Relaxed crystal structures

Li2EuHfF8 (I-4), relaxed in r2SCAN:
{"group": "I-4", "cell": {"a": 5.158, "c": 10.934}, "sites": [["Li", "2a", 0, 0, 0], ["Li", "2c", 0, 0.5, 0.25], ["Eu", "2b", 0, 0, 0.5], ["Hf", "2d", 0, 0.5, 0.75], ["F", "8g", 0.1288, 0.2852, 0.9078], ["F", "8g", 0.1851, 0.7891, 0.3127]]}

LiTl2GaF6 (Fm-3m), relaxed in r2SCAN:
{"group": "Fm-3m", "cell": {"a": 8.211}, "sites": [["Tl", "8c", 0.25, 0.25, 0.25], ["Li", "4b", 0.5, 0.5, 0.5], ["Ga", "4a", 0, 0, 0], ["F", "24e", 0.2339, 0, 0]]}

LiIn2GaF6 (Fm-3m), relaxed in r2SCAN:
{"group": "Fm-3m", "cell": {"a": 8.19}, "sites": [["In", "8c", 0.25, 0.25, 0.25], ["Li", "4b", 0.5, 0.5, 0.5], ["Ga", "4a", 0, 0, 0], ["F", "24e", 0.2345, 0, 0]]}

LiTl2CrF6 (Fm-3m), relaxed in r2SCAN:
{"group": "Fm-3m", "cell": {"a": 8.211}, "sites": [["Tl", "8c", 0.25, 0.25, 0.25], ["Li", "4b", 0.5, 0.5, 0.5], ["Cr", "4a", 0, 0, 0], ["F", "24e", 0.2353, 0, 0]]}

LiTl2FeF6 (Fm-3m), relaxed in r2SCAN:
{"group": "Fm-3m", "cell": {"a": 8.238}, "sites": [["Tl", "8c", 0.25, 0.25, 0.25], ["Li", "4b", 0.5, 0.5, 0.5], ["Fe", "4a", 0, 0, 0], ["F", "24e", 0.2376, 0, 0]]}

LiTl2CoF6 (Fm-3m), relaxed in r2SCAN:
{"group": "Fm-3m", "cell": {"a": 8.19}, "sites": [["Tl", "8c", 0.25, 0.25, 0.25], ["Li", "4b", 0.5, 0.5, 0.5], ["Co", "4a", 0, 0, 0], ["F", "24e", 0.2371, 0, 0]]}

LiTl2CrF6 (Fm-3m), relaxed in HSE06:
{"group": "Fm-3m", "cell": {"a": 8.313}, "sites": [["Tl", "8c", 0.25, 0.25, 0.25], ["Li", "4b", 0.5, 0.5, 0.5], ["Cr", "4a", 0, 0, 0], ["F", "24e", 0.2321, 0, 0]]}

LiTl2CrF6 (R-3m), relaxed in r2SCAN:
{"group": "R-3m", "cell": {"a": 5.873, "c": 28.528}, "sites": [["Li", "6c", 0, 0, 0.0977], ["Tl", "6c", 0, 0, 0.2183], ["Tl", "6c", 0, 0, 0.3726], ["Cr", "3a", 0, 0, 0], ["Cr", "3b", 0, 0, 0.5], ["F", "18h", 0.1479, 0.8521, 0.9588], ["F", "18h", 0.1563, 0.8437, 0.5383]]}

LiTl2CrF6 (P-3m1), relaxed in r2SCAN:
{"group": "P-3m1", "cell": {"a": 5.854, "c": 14.215}, "sites": [["Cr", "1a", 0, 0, 0], ["Li", "1b", 0, 0, 0.5], ["Li", "2d", "1/3", "2/3", 0.8589], ["Cr", "2d", "1/3", "2/3", 0.6617], ["Tl", "2c", 0, 0, 0.2522], ["Tl", "2d", "1/3", "2/3", 0.1042], ["Tl", "2d", "1/3", "2/3", 0.4114], ["F", "6i", 0.8429, 0.1571, 0.0765], ["F", "6i", 0.5198, 0.4802, 0.254], ["F", "6i", 0.824, 0.176, 0.4148]]}
